Relaxed surfaces of ErRhSn (P-62m)

Miller indices refer to the conventional cell with roughly a = 7.5 Å, c = 3.7 Å. A slab's termination, or an adsorbate's site, needn't be the most stable one. Unless it was free, the lattice is the bulk crystal's, which may come from another functional.

A (0001) slab (6 Er, 6 Rh and 6 Sn atoms), relaxed in RPBE with the first 9 atoms held:
18
Lattice="7.6285 0 0 -3.8143 6.6065 0 0 0 21.0144" pbc="T T F"
Rh 0 0 9.551
Er 3.084 0 9.551
Er -1.542 2.671 9.551
Er 2.272 3.935 9.551
Sn 5.621 0 11.463
Sn 1.004 1.739 11.463
Rh 3.814 2.202 11.463
Rh 0 4.404 11.463
Sn -2.81 4.868 11.463
Sn 5.571 0 7.562
Sn 1.029 1.782 7.562
Sn -2.785 4.825 7.562
Rh 3.814 2.202 7.807
Rh 0 4.404 7.807
Er 2.986 0 13.171
Er -1.493 2.586 13.171
Er 2.321 4.021 13.171
Rh 0 0 13.256

A (0001) slab (6 Er, 6 Rh and 6 Sn atoms), relaxed in RPBE with the first 9 atoms held:
18
Lattice="7.6285 0 0 -3.8143 6.6065 0 0 0 21.0144" pbc="T T F"
Sn 5.571 0 6.312
Sn 1.029 1.782 6.312
Sn -2.785 4.825 6.312
Rh 3.814 2.202 6.557
Rh 0 4.404 6.557
Rh 0 0 8.301
Er 3.084 0 8.301
Er -1.542 2.671 8.301
Er 2.272 3.935 8.301
Sn 5.584 0 10.219
Sn 1.022 1.771 10.219
Sn -2.792 4.836 10.219
Rh 3.814 2.202 10.413
Rh 0 4.404 10.413
Rh 0 0 11.984
Er 2.953 0 12.008
Er -1.476 2.557 12.008
Er 2.338 4.049 12.008

A (0001) slab (6 Er, 6 Rh and 6 Sn atoms), relaxed in RPBE with the first 9 atoms held:
18
Lattice="7.6285 0 0 -3.8143 6.6065 0 0 0 21.0144" pbc="T T F"
Rh 0 0 6.509
Er 2.986 0 6.593
Er -1.493 2.586 6.593
Er 2.321 4.021 6.593
Sn 5.621 0 8.301
Sn 1.004 1.739 8.301
Rh 3.814 2.202 8.301
Rh 0 4.404 8.301
Sn -2.81 4.868 8.301
Rh 0 0 10.213
Er 3.044 0 10.273
Er -1.522 2.636 10.273
Er 2.292 3.97 10.273
Rh 3.814 2.202 11.998
Rh 0 4.404 11.998
Sn 5.568 0 12.241
Sn 1.03 1.784 12.241
Sn -2.784 4.822 12.241

A (0001) slab with H added as an adsorbate (6 Er, 1 H, 6 Rh and 6 Sn atoms), relaxed in RPBE with the first 9 atoms held:
19
Lattice="7.6285 0 0 -3.8143 6.6065 0 0 0 21.0144" pbc="T T F"
Sn 5.571 0 6.312
Sn 1.029 1.782 6.312
Sn -2.785 4.825 6.312
Rh 3.814 2.202 6.557
Rh 0 4.404 6.557
Rh 0 0 8.301
Er 3.084 0 8.301
Er -1.542 2.671 8.301
Er 2.272 3.935 8.301
Sn 5.583 0.068 10.233
Sn 1.082 1.738 10.233
Rh 0 4.404 10.175
Sn 4.779 4.801 10.233
Rh 3.814 2.202 10.503
Rh 0 0 11.965
Er -1.321 2.694 12.044
Er 2.142 4.116 12.044
Er -0.821 6.404 12.044
H 0 4.404 13.169

A (0001) slab with CO added as an adsorbate (1 C, 6 Er, 1 O, 6 Rh and 6 Sn atoms), relaxed in RPBE with the first 9 atoms held:
20
Lattice="7.6285 0 0 -3.8143 6.6065 0 0 0 21.0144" pbc="T T F"
Sn 5.571 0 6.312
Sn 1.029 1.782 6.312
Sn -2.785 4.825 6.312
Rh 3.814 2.202 6.557
Rh 0 4.404 6.557
Rh 0 0 8.301
Er 3.084 0 8.301
Er -1.542 2.671 8.301
Er 2.272 3.935 8.301
Sn 5.619 0 10.136
Sn 1.002 1.697 10.283
Sn -2.813 4.91 10.283
Rh 3.814 2.202 10.364
Rh -0.001 4.404 10.364
Er 3.081 0 12.038
Er -1.52 2.64 11.957
Er 2.294 3.967 11.957
Rh 7.445 0 12.235
C 5.996 0 13.353
O 4.813 0 13.734

A (0001) slab with CO added as an adsorbate (1 C, 6 Er, 1 O, 6 Rh and 6 Sn atoms), relaxed in RPBE with the first 9 atoms held:
20
Lattice="7.6285 0 0 -3.8143 6.6065 0 0 0 21.0144" pbc="T T F"
Sn 5.571 0 6.312
Sn 1.029 1.782 6.312
Sn -2.785 4.825 6.312
Rh 3.814 2.202 6.557
Rh 0 4.404 6.557
Rh 0 0 8.301
Er 3.084 0 8.301
Er -1.542 2.671 8.301
Er 2.272 3.935 8.301
Sn 5.552 0.001 10.173
Sn 1.038 1.798 10.178
Sn -2.775 4.809 10.174
Rh 3.816 2.203 10.358
Rh 0 4.406 10.358
Er 2.938 0.004 11.947
Er -1.465 2.547 11.947
Er 2.346 4.062 11.946
Rh 0 0 12.024
C 3.766 6.544 13.872
O 3.739 6.509 15.056

A (0001) slab with CO added as an adsorbate (1 C, 6 Er, 1 O, 6 Rh and 6 Sn atoms), relaxed in RPBE with the first 9 atoms held:
20
Lattice="7.6285 0 0 -3.8143 6.6065 0 0 0 21.0144" pbc="T T F"
Sn 5.571 0 6.312
Sn 1.029 1.782 6.312
Sn -2.785 4.825 6.312
Rh 3.814 2.202 6.557
Rh 0 4.404 6.557
Rh 0 0 8.301
Er 3.084 0 8.301
Er -1.542 2.671 8.301
Er 2.272 3.935 8.301
Sn 5.601 0.008 10.206
Sn 1.007 1.759 10.208
Sn -2.79 4.832 10.199
Rh 3.799 2.192 10.367
Rh 0.017 4.413 10.368
Er -1.518 2.63 11.996
Er 2.356 4.022 11.952
Er -0.847 6.578 11.952
Rh 3.83 6.578 12.12
C 7.111 0.86 13.636
O 6.612 1.711 14.354
